Relaxed structures: Pnma ZrPtGe(001) on Pm-3n V3Sn(111)

3 cells of ZrPtGe(001) on 2 of V3Sn(111), with [100] along [10-1]; the film is strained by +4.4% and +1.1% in the plane and −1.9% along its normal. The learned potential PET-MAD placed the film on the substrate, for up to three pairs of terminations. DFT then relaxed up to 6 Å on each side of the interface, with the rest of the substrate held and the rest of the film rigid, and the same atoms of each slab alone.

The interface (18 Ge, 18 Pt, 18 Sn, 54 V and 18 Zr atoms), relaxed in r2SCAN+rVV10:
126
Lattice="6.9687 0 0 0 12.0701 0 0 0 38.4" pbc="T T F"
Sn 6.956 0.002 7.534
Sn 3.471 6.037 7.534
V 4.315 0.601 8.559
V 1.843 1.979 8.555
V 4.282 3.434 8.555
V 0.831 6.636 8.559
V 5.327 8.014 8.555
V 0.797 9.47 8.555
Sn 6.966 4.019 8.931
Sn 3.482 10.054 8.931
V 1.757 0.113 9.715
V 5.99 1.47 9.722
V 2.697 4.454 9.717
V 5.241 6.148 9.715
V 2.506 7.505 9.722
V 6.181 10.489 9.717
Sn 3.481 2.012 10.698
Sn 6.965 8.047 10.698
V 5.259 4.053 11.148
V 0.879 5.487 11.147
V 1.774 10.088 11.148
V 4.364 11.522 11.147
V 0.823 2.529 11.151
V 4.308 8.564 11.151
Sn 3.484 6.034 11.867
Sn 0 12.069 11.867
V 2.589 0.447 12.662
V 5.286 2.018 12.659
V 2.577 3.571 12.662
V 6.073 6.482 12.662
V 1.802 8.053 12.659
V 6.062 9.606 12.662
Sn 0 4.023 13.299
Sn 3.484 10.058 13.299
V 5.226 0 14.01
V 0.871 1.509 14.01
V 4.355 4.526 14.01
V 1.742 6.035 14.01
V 4.355 7.544 14.01
V 0.871 10.561 14.01
Sn 3.499 2.029 14.749
Sn 0 8.015 14.73
V 2.619 8.486 15.39
V 5.28 10.065 15.412
V 2.566 11.615 15.414
V 6.115 2.55 15.455
V 1.738 4.013 15.456
V 6.098 5.496 15.454
Sn 3.495 5.989 16.105
Sn 6.915 0.05 16.153
V 1.731 1.955 16.846
V 0.942 6.477 16.83
V 5.145 8.019 16.763
V 0.846 9.633 16.751
V 4.301 0.508 16.906
V 4.354 3.539 16.921
Sn 3.443 10.048 17.436
Sn 0.082 3.988 17.617
V 2.733 7.537 18.249
V 5.201 5.936 18.264
V 6.058 10.585 18.283
V 1.649 11.985 18.33
V 6.047 1.495 18.42
V 2.638 4.765 18.416
Sn 0.016 8.086 18.713
Sn 3.349 2.035 19.036
V 5.136 3.993 19.508
V 4.381 8.612 19.535
V 4.3 11.52 19.462
V 1.817 9.993 19.626
V 0.72 2.361 19.77
V 0.566 5.674 19.781
Ge 6.793 12.008 20.448
Pt 2.617 4.028 20.908
Pt 2.363 7.773 20.873
Pt 2.391 0.129 20.951
Ge 6.746 7.947 21.41
Ge 6.768 3.984 21.456
Zr 4.689 5.973 21.606
Zr 4.908 1.888 21.709
Zr 4.96 10.128 21.802
Zr 1.262 10.147 22.726
Zr 1.245 1.929 22.799
Zr 1.277 5.905 22.829
Ge 3.192 8.007 23.213
Ge 3.286 3.945 23.283
Ge 3.273 12.063 23.285
Pt 5.961 12.057 23.637
Pt 5.839 8.015 23.748
Pt 5.899 3.987 23.77
Pt 3.921 1.965 24.649
Pt 3.861 6.007 24.615
Pt 3.84 10.006 24.619
Ge 6.6 1.974 25.101
Ge 6.591 6.01 25.093
Ge 6.596 10.033 25.058
Zr 1.591 3.989 25.547
Zr 1.584 8.016 25.527
Zr 1.594 12.043 25.527
Zr 5.054 3.991 26.56
Zr 5.054 8.015 26.56
Zr 5.054 12.038 26.56
Ge 3.123 1.982 27.036
Ge 3.123 6.005 27.036
Ge 3.123 10.028 27.036
Pt 0.441 1.984 27.474
Pt 0.441 6.008 27.474
Pt 0.441 10.031 27.474
Pt 2.398 3.994 28.394
Pt 2.398 8.017 28.394
Pt 2.398 12.04 28.394
Ge 6.709 3.996 28.765
Ge 6.709 8.02 28.765
Ge 6.709 12.043 28.765
Zr 4.572 1.98 29.47
Zr 4.572 6.003 29.47
Zr 4.572 10.027 29.47
Zr 1.28 1.979 30.294
Zr 1.28 6.003 30.294
Zr 1.28 10.026 30.294
Pt 5.709 3.996 30.949
Pt 5.709 8.019 30.949
Pt 5.709 12.043 30.949
Ge 3.097 3.992 30.96
Ge 3.097 8.016 30.96
Ge 3.097 12.039 30.96

The strained slab of Pnma ZrPtGe(001) alone (18 Ge, 18 Pt and 18 Zr atoms), relaxed in r2SCAN+rVV10:
54
Lattice="6.9687 0 0 0 12.0701 0 0 0 23.04" pbc="T T F"
Pt 2.284 4.022 6.621
Ge 6.643 4.022 6.645
Pt 2.285 8.038 6.621
Ge 6.643 8.044 6.644
Pt 2.28 12.064 6.621
Ge 6.641 12.068 6.644
Zr 4.785 2.011 7.271
Zr 4.782 6.034 7.27
Zr 4.785 10.056 7.271
Zr 1.145 2.01 8.146
Zr 1.144 6.033 8.147
Zr 1.144 10.055 8.147
Ge 3.27 4.021 8.795
Ge 3.27 8.045 8.795
Ge 3.271 12.068 8.793
Pt 5.914 4.02 9.162
Pt 5.913 8.044 9.162
Pt 5.914 12.067 9.162
Pt 3.945 2.009 10.089
Pt 3.944 6.032 10.089
Pt 3.945 10.056 10.089
Ge 6.637 2.009 10.537
Ge 6.636 6.032 10.538
Ge 6.636 10.056 10.537
Zr 1.605 4.022 11
Zr 1.605 8.045 11
Zr 1.607 12.069 10.999
Zr 5.088 4.02 12.025
Zr 5.088 8.044 12.025
Zr 5.088 12.067 12.025
Ge 3.156 2.01 12.501
Ge 3.156 6.034 12.501
Ge 3.156 10.057 12.501
Pt 0.474 2.013 12.939
Pt 0.474 6.037 12.939
Pt 0.474 10.06 12.939
Pt 2.431 -0.001 13.859
Pt 2.431 4.023 13.859
Pt 2.431 8.046 13.859
Ge 6.742 0.002 14.23
Ge 6.742 4.025 14.23
Ge 6.742 8.049 14.23
Zr 4.606 2.009 14.935
Zr 4.606 6.032 14.935
Zr 4.606 10.056 14.935
Zr 1.313 2.008 15.759
Zr 1.313 6.032 15.759
Zr 1.313 10.055 15.759
Pt 5.742 0.001 16.414
Ge 3.131 4.021 16.426
Pt 5.742 4.025 16.414
Ge 3.131 8.044 16.426
Pt 5.742 8.048 16.414
Ge 3.131 12.068 16.426

The interface (18 Ge, 18 Pt, 18 Sn, 54 V and 18 Zr atoms), relaxed in r2SCAN+rVV10:
126
Lattice="6.9687 0 0 0 12.0701 0 0 0 38.4" pbc="T T F"
Sn 6.956 0.002 7.364
Sn 3.471 6.037 7.364
V 4.315 0.601 8.389
V 1.843 1.979 8.385
V 4.282 3.434 8.385
V 0.831 6.636 8.389
V 5.327 8.014 8.385
V 0.797 9.47 8.385
Sn 6.966 4.019 8.762
Sn 3.482 10.054 8.762
V 1.757 0.113 9.545
V 2.697 4.454 9.547
V 5.241 6.148 9.545
V 6.181 10.489 9.547
V 5.99 1.47 9.552
V 2.506 7.505 9.552
Sn 3.481 2.012 10.528
Sn 6.965 8.047 10.528
V 0.823 2.529 10.981
V 5.259 4.053 10.979
V 0.879 5.487 10.977
V 4.308 8.564 10.981
V 1.774 10.088 10.979
V 4.364 11.522 10.977
Sn 3.484 6.034 11.697
Sn 0 12.069 11.697
V 2.589 0.447 12.492
V 5.286 2.018 12.489
V 2.577 3.571 12.492
V 6.073 6.482 12.492
V 1.802 8.053 12.489
V 6.062 9.606 12.492
Sn 0 4.023 13.129
Sn 3.484 10.058 13.129
V 5.226 0 13.84
V 0.871 1.509 13.84
V 4.355 4.526 13.84
V 1.742 6.035 13.84
V 4.355 7.544 13.84
V 0.871 10.561 13.84
Sn 3.486 2.026 14.555
Sn 0.021 8.031 14.57
V 5.288 10.032 15.179
V 2.578 11.62 15.233
V 6.089 2.507 15.274
V 1.754 4.026 15.279
V 6.116 5.528 15.266
V 2.636 8.521 15.26
Sn 3.516 6.017 15.921
Sn 6.918 12.063 15.972
V 4.384 0.599 16.73
V 1.725 1.993 16.668
V 4.334 3.545 16.691
V 0.917 6.514 16.69
V 5.223 7.994 16.685
V 0.911 9.584 16.7
Sn 3.619 10.12 17.258
Sn 6.963 3.997 17.392
V 2.706 7.623 17.929
V 1.782 12.017 17.926
V 2.584 4.654 18.074
V 5.137 5.988 18.177
V 6.102 1.433 18.283
V 6.134 10.621 18.314
Sn 3.423 2.048 18.796
Sn 6.965 7.985 18.809
V 1.804 10.02 19.193
V 4.372 8.698 19.444
V 5.297 3.998 19.496
V 4.413 11.621 19.453
V 0.781 2.59 19.633
V 0.645 5.469 19.636
Pt 1.996 0.168 20.448
Pt 2.288 7.837 20.48
Pt 2.936 4.075 20.557
Pt 5.253 1.946 21.045
Pt 5.081 6.123 20.986
Pt 5.293 10.101 21.267
Ge 2.44 10.091 21.706
Ge 2.112 2.13 21.896
Ge 2.005 5.921 21.857
Zr 6.943 0.037 22.078
Zr 0.038 4.038 22.147
Zr 0.001 8.038 22.094
Zr 3.642 0.04 23.086
Zr 3.64 8.051 23.1
Zr 3.659 4.06 23.241
Ge 5.535 2.036 23.603
Ge 5.527 6.066 23.576
Ge 5.578 10.064 23.723
Pt 1.272 10.069 24.006
Pt 1.205 2.039 24.175
Pt 1.232 6.039 24.166
Pt 6.26 0.036 24.992
Pt 6.219 4.057 25.014
Pt 6.28 8.031 25
Ge 2.006 8.084 25.41
Ge 2.006 12.064 25.401
Ge 1.977 4.034 25.462
Zr 3.914 2.023 25.914
Zr 3.914 6.047 25.914
Zr 3.914 10.07 25.914
Zr 0.503 2.027 26.977
Zr 0.503 6.05 26.977
Zr 0.503 10.073 26.977
Ge 5.503 0.015 27.373
Ge 5.503 4.038 27.373
Ge 5.503 8.062 27.373
Pt 2.722 0.018 27.864
Pt 2.722 4.041 27.864
Pt 2.722 8.064 27.864
Pt 4.758 2.027 28.64
Pt 4.758 6.05 28.64
Pt 4.758 10.073 28.64
Ge 2.032 2.028 29.455
Ge 2.032 6.052 29.455
Ge 2.032 10.075 29.455
Zr 0.022 0.019 29.733
Zr 0.022 4.042 29.733
Zr 0.022 8.066 29.733
Zr 3.809 0.019 30.486
Zr 3.809 4.042 30.486
Zr 3.809 8.066 30.486
Ge 5.584 2.031 31.123
Ge 5.584 6.055 31.123
Ge 5.584 10.078 31.123

The strained slab of Pnma ZrPtGe(001) alone (18 Ge, 18 Pt and 18 Zr atoms), relaxed in r2SCAN+rVV10:
54
Lattice="6.9687 0 0 0 12.0701 0 0 0 24" pbc="T T F"
Pt 2.973 0.024 6.775
Pt 2.973 4.047 6.775
Pt 2.973 8.07 6.775
Ge 1.776 2.035 7.36
Ge 1.776 6.059 7.36
Ge 1.776 10.082 7.36
Pt 4.849 2.037 7.537
Pt 4.849 6.061 7.537
Pt 4.849 10.084 7.537
Zr 6.944 0.023 8.147
Zr 6.944 4.046 8.147
Zr 6.944 8.069 8.147
Zr 3.65 0.022 9.223
Zr 3.65 4.046 9.223
Zr 3.65 8.069 9.223
Ge 5.666 2.034 9.811
Ge 5.666 6.057 9.811
Ge 5.667 10.081 9.811
Pt 1.403 2.035 9.967
Pt 1.403 6.059 9.967
Pt 1.403 10.082 9.967
Pt 6.369 0.022 11.067
Pt 6.369 4.045 11.067
Pt 6.369 8.069 11.067
Ge 2.003 0.023 11.497
Ge 2.003 4.046 11.497
Ge 2.003 8.07 11.497
Zr 3.957 2.033 11.981
Zr 3.957 6.056 11.981
Zr 3.957 10.08 11.981
Zr 0.547 2.036 13.044
Zr 0.547 6.059 13.044
Zr 0.547 10.083 13.044
Ge 5.547 0.025 13.44
Ge 5.547 4.048 13.44
Ge 5.547 8.071 13.44
Pt 2.766 0.027 13.931
Pt 2.766 4.051 13.931
Pt 2.766 8.074 13.931
Pt 4.802 2.036 14.707
Pt 4.802 6.059 14.707
Pt 4.802 10.083 14.707
Ge 2.076 2.038 15.522
Ge 2.076 6.061 15.522
Ge 2.076 10.085 15.522
Zr 0.066 0.029 15.8
Zr 0.066 4.052 15.8
Zr 0.066 8.075 15.8
Zr 3.853 0.028 16.554
Zr 3.853 4.052 16.554
Zr 3.853 8.075 16.554
Ge 5.628 2.041 17.19
Ge 5.628 6.064 17.19
Ge 5.628 10.087 17.19

The interface (18 Ge, 18 Pt, 18 Sn, 54 V and 18 Zr atoms), relaxed in r2SCAN+rVV10:
126
Lattice="6.9687 0 0 0 12.0701 0 0 0 38.4" pbc="T T F"
Sn 6.956 0.002 7.429
Sn 3.471 6.037 7.429
V 4.315 0.601 8.455
V 1.843 1.979 8.45
V 4.282 3.434 8.45
V 0.831 6.636 8.455
V 5.327 8.014 8.45
V 0.797 9.47 8.45
Sn 6.966 4.019 8.827
Sn 3.482 10.054 8.827
V 1.757 0.113 9.61
V 5.99 1.47 9.617
V 2.697 4.454 9.612
V 5.241 6.148 9.61
V 2.506 7.505 9.617
V 6.181 10.489 9.612
Sn 3.481 2.012 10.594
Sn 6.965 8.047 10.594
V 0.823 2.529 11.046
V 5.259 4.053 11.044
V 0.879 5.487 11.042
V 4.308 8.564 11.046
V 1.774 10.088 11.044
V 4.364 11.522 11.042
Sn 3.484 6.034 11.763
Sn 0 12.069 11.763
V 2.589 0.447 12.557
V 5.286 2.018 12.555
V 2.577 3.571 12.558
V 6.073 6.482 12.557
V 1.802 8.053 12.555
V 6.062 9.606 12.558
Sn 0 4.023 13.194
Sn 3.484 10.058 13.194
V 5.226 0 13.906
V 0.871 1.509 13.906
V 4.355 4.526 13.906
V 1.742 6.035 13.906
V 4.355 7.544 13.906
V 0.871 10.561 13.906
Sn 3.509 2.029 14.603
Sn 0.016 8.026 14.614
V 6.116 2.499 15.349
V 1.764 4 15.299
V 2.602 8.502 15.302
V 5.27 10.027 15.264
V 2.549 11.614 15.286
V 6.114 5.517 15.371
Sn 3.499 6.016 16.003
Sn 6.887 12.017 16.068
V 1.66 1.909 16.569
V 5.292 8.026 16.742
V 4.307 0.624 16.79
V 4.381 3.538 16.772
V 0.942 6.564 16.766
V 0.825 9.552 16.782
Sn 3.485 10.072 17.308
Sn 0.151 3.978 17.451
V 5.367 6.018 17.974
V 6.003 1.504 18.22
V 2.744 7.522 18.153
V 1.614 11.918 18.297
V 2.668 4.863 18.398
V 6.115 10.556 18.36
Sn 3.026 2.187 18.824
Sn 0.221 8.009 19.03
V 5.124 3.942 19.236
V 4.554 8.43 19.168
V 4.271 11.823 19.181
V 1.919 10.12 19.567
V 0.475 5.38 19.837
V 0.508 2.705 19.893
Ge 4.499 6.053 20.374
Ge 4.979 1.935 20.695
Ge 4.433 10.119 20.892
Zr 2.566 7.92 21.2
Zr 2.612 0.213 21.312
Zr 2.653 4.014 21.285
Zr 5.983 8.048 21.981
Zr 6.105 12 22.025
Zr 6.011 4.119 22.129
Ge 1.072 10.059 22.291
Ge 0.961 6.028 22.432
Ge 0.916 2.082 22.468
Pt 3.804 6.072 22.973
Pt 3.842 2.051 23.06
Pt 3.648 10.075 23.211
Pt 1.593 8.075 23.931
Pt 1.62 0.017 23.963
Pt 1.697 4.05 23.983
Ge 4.483 0.02 24.384
Ge 4.422 4.077 24.425
Ge 4.462 8.052 24.384
Zr 6.451 10.07 24.809
Zr 6.412 2.046 24.866
Zr 6.428 6.054 24.852
Zr 2.864 2.026 25.828
Zr 2.863 6.078 25.816
Zr 2.828 10.077 25.88
Ge 0.894 0.023 26.376
Ge 0.894 4.046 26.376
Ge 0.894 8.07 26.376
Pt 5.246 0.018 26.778
Pt 5.246 4.041 26.778
Pt 5.246 8.064 26.778
Pt 0.305 2.035 27.883
Pt 0.305 6.058 27.883
Pt 0.305 10.082 27.883
Ge 4.598 2.029 28.046
Ge 4.598 6.053 28.046
Ge 4.598 10.076 28.046
Zr 2.602 0.022 28.609
Zr 2.602 4.045 28.609
Zr 2.602 8.069 28.609
Zr 5.881 0.02 29.742
Zr 5.881 4.044 29.742
Zr 5.881 8.067 29.742
Pt 3.738 2.04 30.31
Pt 3.738 6.063 30.31
Pt 3.738 10.087 30.31
Ge 0.721 2.03 30.459
Ge 0.721 6.054 30.459
Ge 0.721 10.077 30.459
Pt 1.89 0.018 31.07
Pt 1.89 4.041 31.07
Pt 1.89 8.065 31.07

The strained slab of Pnma ZrPtGe(001) alone (18 Ge, 18 Pt and 18 Zr atoms), relaxed in r2SCAN+rVV10:
54
Lattice="6.9687 0 0 0 12.0701 0 0 0 24" pbc="T T F"
Ge 4.552 2.04 6.826
Ge 4.552 6.064 6.826
Ge 4.553 10.087 6.826
Zr 2.768 0.029 7.424
Zr 2.768 4.052 7.424
Zr 2.768 8.075 7.424
Zr 5.955 0.028 8.19
Zr 5.955 4.052 8.19
Zr 5.955 8.075 8.19
Ge 1.002 2.04 8.454
Ge 1.002 6.064 8.454
Ge 1.002 10.087 8.454
Pt 3.7 2.041 9.267
Pt 3.7 6.064 9.267
Pt 3.7 10.087 9.267
Pt 1.68 0.029 10.066
Pt 1.68 4.052 10.066
Pt 1.68 8.075 10.066
Ge 4.48 0.029 10.54
Ge 4.48 4.052 10.54
Ge 4.48 8.076 10.54
Zr 6.453 2.04 10.913
Zr 6.452 6.064 10.913
Zr 6.453 10.087 10.913
Zr 2.853 2.04 11.988
Zr 2.853 6.064 11.988
Zr 2.853 10.087 11.988
Ge 0.898 0.03 12.498
Ge 0.898 4.053 12.498
Ge 0.898 8.076 12.498
Pt 5.25 0.024 12.9
Pt 5.25 4.048 12.9
Pt 5.25 8.071 12.9
Pt 0.309 2.041 14.005
Pt 0.309 6.065 14.005
Pt 0.309 10.088 14.005
Ge 4.602 2.036 14.169
Ge 4.602 6.059 14.169
Ge 4.602 10.083 14.169
Zr 2.606 0.029 14.732
Zr 2.606 4.052 14.732
Zr 2.606 8.075 14.732
Zr 5.885 0.027 15.864
Zr 5.885 4.05 15.864
Zr 5.885 8.074 15.864
Pt 3.742 2.047 16.433
Pt 3.742 6.07 16.433
Pt 3.742 10.094 16.433
Ge 0.725 2.037 16.581
Ge 0.725 6.06 16.581
Ge 0.725 10.084 16.581
Pt 1.894 0.025 17.193
Pt 1.894 4.048 17.193
Pt 1.894 8.071 17.193
